Relaxed point defects in KSi (P-43n)

Each is one defect in a periodic cell, named by the atoms that it adds and removes. Nearby atoms may have rearranged, and its site needn't be the most stable one. Unless it was free, the lattice is the bulk crystal's, which may come from another functional.

Si in place of one K atom (K31Si33, charge +1), loosely relaxed in r2SCAN:
64
Lattice="12.6208 0 0 0 12.6208 0 0 0 12.6208" pbc="T T T"
Si 3.915 5.446 0.721
Si 8.581 7.203 0.725
K 8.375 10.676 0.65
Si 10.273 5.501 0.849
Si 11.566 11.74 0.783
Si 2.282 7.201 0.895
Si 0.673 0.743 1.041
Si 4.816 1.177 1.713
K 0.802 4.301 1.723
K 11.744 8.359 1.694
K 6.99 4.522 1.89
K 10.541 2.221 2.06
K 5.459 7.971 2.051
K 1.948 10.452 2.105
Si 7.1 0.86 2.299
Si 5.481 11.613 2.36
Si 5.351 0.794 4.035
Si 7.159 11.857 4.013
K 4.049 4.247 4.076
K 8.46 8.303 4.147
K 1.757 0.889 4.218
K 10.965 11.833 4.206
K 10.503 5.53 4.445
K 1.995 7.155 4.505
Si 0.688 4.048 5.279
Si 7.06 5.419 5.328
Si 11.63 2.339 5.402
Si 5.408 7.17 5.396
Si 11.836 8.708 5.371
K 8.182 2.198 5.556
Si 0.952 10.371 5.552
K 4.383 10.436 5.632
Si 0.845 2.359 6.98
Si 11.736 4.011 7.123
Si 5.401 5.449 7.083
Si 7.15 7.104 7.061
Si 11.734 10.367 7.114
Si 0.795 8.652 7.216
K 8.188 10.432 7.169
K 4.419 2.126 7.286
K 10.586 7.126 8.048
K 1.979 5.423 8.073
K 10.866 0.873 8.35
K 8.38 4.252 8.415
Si 7.289 0.722 8.51
K 4.141 8.323 8.458
K 1.735 12.007 8.492
Si 5.421 11.789 8.568
Si 5.614 0.91 10.22
Si 7.148 11.665 10.235
K 10.545 10.546 10.428
K 7.111 8.082 10.471
K 5.433 4.57 10.552
K 11.874 4.219 10.741
K 0.778 8.467 10.792
Si 2.256 5.679 11.635
Si 10.265 7.079 11.63
K 8.454 1.793 11.671
K 2.754 2.183 11.669
K 4.181 10.929 11.735
Si 11.809 0.908 11.772
Si 8.585 5.371 11.762
Si 3.984 7.336 11.821
Si 0.805 11.774 11.856

Si in place of one K atom (K31Si33, charge -1), relaxed in r2SCAN:
64
Lattice="12.6208 0 0 0 12.6208 0 0 0 12.6208" pbc="T T T"
Si 8.569 7.203 0.701
K 8.168 10.853 0.728
Si 11.498 11.74 0.75
Si 3.909 5.529 0.751
Si 10.287 5.525 0.821
Si 2.216 7.231 0.853
Si 0.619 0.735 0.98
Si 5.429 0.978 1.461
K 0.818 4.323 1.739
K 11.668 8.4 1.664
K 7.016 4.427 1.944
K 10.615 2.292 2.086
K 5.416 8.094 2.079
K 1.834 10.435 2.138
Si 5.132 11.496 2.519
Si 7.511 1.096 2.578
Si 7.186 11.684 3.794
Si 5.485 0.817 3.936
K 1.928 0.86 4.124
K 4.199 4.141 4.061
K 8.403 8.365 4.148
K 10.823 11.837 4.157
K 10.5 5.495 4.444
K 2.055 7.182 4.483
Si 0.746 4.053 5.256
Si 11.837 8.711 5.35
Si 11.726 2.304 5.394
Si 7.125 5.431 5.426
Si 5.421 7.137 5.438
K 4.455 10.503 5.549
K 8.205 2.098 5.574
Si 0.908 10.416 5.584
Si 0.944 2.357 6.947
Si 11.807 3.986 7.112
Si 5.432 5.437 7.142
Si 7.134 7.144 7.128
Si 11.69 10.325 7.136
K 8.129 10.481 7.062
K 4.504 2.083 7.185
Si 0.786 8.64 7.198
K 10.558 7.11 8.005
K 2.037 5.411 8.078
K 10.923 0.866 8.344
K 8.384 4.208 8.447
K 4.144 8.404 8.421
Si 7.314 0.693 8.528
Si 5.419 11.797 8.54
K 1.767 12.021 8.498
Si 5.591 0.922 10.178
Si 7.091 11.653 10.247
K 10.427 10.538 10.446
K 7.086 8.097 10.493
K 5.419 4.574 10.585
K 0.746 8.467 10.748
K 11.9 4.165 10.751
Si 2.264 5.663 11.637
Si 10.24 7.066 11.583
Si 11.711 0.891 11.745
K 8.312 1.76 11.843
Si 8.577 5.343 11.772
Si 3.936 7.385 11.813
Si 0.734 11.769 11.807
K 4.154 11.031 11.862
K 3 2.171 11.985

Si in place of one K atom (K31Si33, charge -3), loosely relaxed in r2SCAN:
64
Lattice="12.6208 0 0 0 12.6208 0 0 0 12.6208" pbc="T T T"
Si 4.096 5.7 0.573
Si 2.397 7.354 0.658
Si 0.804 0.756 0.796
Si 8.659 7.259 0.807
K 8.367 10.924 0.755
Si 11.705 11.696 0.934
Si 10.253 5.466 0.975
K 0.9 4.427 1.471
K 4.016 2.266 1.625
K 11.879 8.287 1.669
K 5.587 8.269 1.967
K 2.083 10.545 2.095
K 10.591 2.109 2.261
Si 5.523 11.756 2.252
Si 7.113 0.95 2.392
K 6.84 4.714 2.447
Si 7.341 11.652 3.848
Si 5.538 0.586 4.154
K 8.703 8.385 4.192
K 1.77 0.775 4.296
Si 2.413 4.034 4.298
K 2.555 7.175 4.263
K 10.851 11.699 4.29
K 10.983 5.323 4.529
Si 12.068 8.502 5.229
Si 5.81 7.277 5.443
K 8.044 2.13 5.539
Si 1.028 10.281 5.472
K 4.558 10.494 5.471
Si 0.756 3.441 5.648
Si 7.536 5.619 5.628
Si 11.485 2.016 5.836
K 4.321 2.452 6.675
Si 11.797 10.119 7.012
Si 0.974 8.505 7.076
K 8.007 10.736 7.086
Si 5.711 5.644 7.175
Si 7.407 7.379 7.26
Si 11.744 3.891 7.384
Si 0.649 2.012 7.536
K 2.179 5.387 7.698
K 10.684 7.064 7.948
K 4.321 8.474 8.313
K 1.743 11.686 8.389
K 10.568 0.691 8.609
Si 7.062 0.988 8.623
K 8.477 4.282 8.56
Si 5.26 12.016 8.587
Si 7.038 11.78 10.214
Si 5.45 0.973 10.393
K 5.433 4.52 10.473
K 10.407 10.343 10.53
K 2.16 1.991 10.603
K 7.185 8.084 10.551
K 0.793 8.365 10.573
K 11.837 4.142 10.831
Si 2.4 5.703 11.493
Si 4.042 7.456 11.533
Si 10.284 6.94 11.671
Si 0.644 11.664 11.722
Si 11.593 0.767 11.849
K 4.145 10.962 11.793
K 8.208 1.857 11.929
Si 8.497 5.35 11.972

Si in place of one K atom (K31Si33, charge -2, atomic moments summing to 0.4 μB), loosely relaxed in r2SCAN:
64
Lattice="12.6208 0 0 0 12.6208 0 0 0 12.6208" pbc="T T T"
Si 4.079 5.63 0.614
Si 2.361 7.272 0.738
Si 0.817 0.813 0.789
Si 8.667 7.24 0.833
K 8.373 10.905 0.773
Si 11.736 11.73 0.881
Si 10.308 5.486 0.972
K 4.062 2.178 1.486
K 0.955 4.353 1.677
K 11.87 8.326 1.688
K 5.568 8.208 1.984
K 2.108 10.545 2.071
K 10.542 2.1 2.189
Si 5.533 11.72 2.26
Si 7.104 0.932 2.367
K 6.845 4.66 2.383
Si 7.333 11.678 3.873
Si 5.512 0.603 4.122
K 8.617 8.421 4.217
K 10.845 11.684 4.249
K 1.766 0.778 4.28
Si 2.629 3.969 4.446
K 2.506 7.144 4.35
K 10.666 5.412 4.533
Si 12.035 8.494 5.261
K 8.016 2.094 5.505
Si 0.638 3.606 5.466
Si 5.74 7.283 5.483
Si 1.016 10.266 5.465
K 4.563 10.524 5.487
Si 7.415 5.579 5.601
Si 11.476 2.071 5.709
K 4.472 2.353 6.82
Si 11.785 10.147 7.01
Si 0.949 8.526 7.112
K 8.018 10.665 7.1
Si 5.65 5.637 7.203
Si 0.678 2.089 7.316
Si 11.755 3.921 7.317
Si 7.386 7.328 7.261
K 2.172 5.382 7.727
K 10.663 7.096 8.004
K 4.292 8.458 8.372
K 1.768 11.732 8.359
K 10.635 0.697 8.53
K 8.466 4.272 8.512
Si 7.119 0.953 8.613
Si 5.299 11.996 8.595
Si 7.062 11.786 10.235
Si 5.48 0.996 10.366
K 5.459 4.54 10.497
K 10.447 10.377 10.538
K 2.168 2.046 10.555
K 7.171 8.079 10.569
K 0.818 8.366 10.651
K 11.842 4.193 10.855
Si 2.366 5.645 11.551
Si 4.007 7.407 11.611
Si 10.293 6.991 11.69
Si 0.721 11.724 11.707
Si 11.642 0.807 11.8
K 4.189 10.965 11.784
K 8.25 1.861 11.904
Si 8.551 5.35 11.962
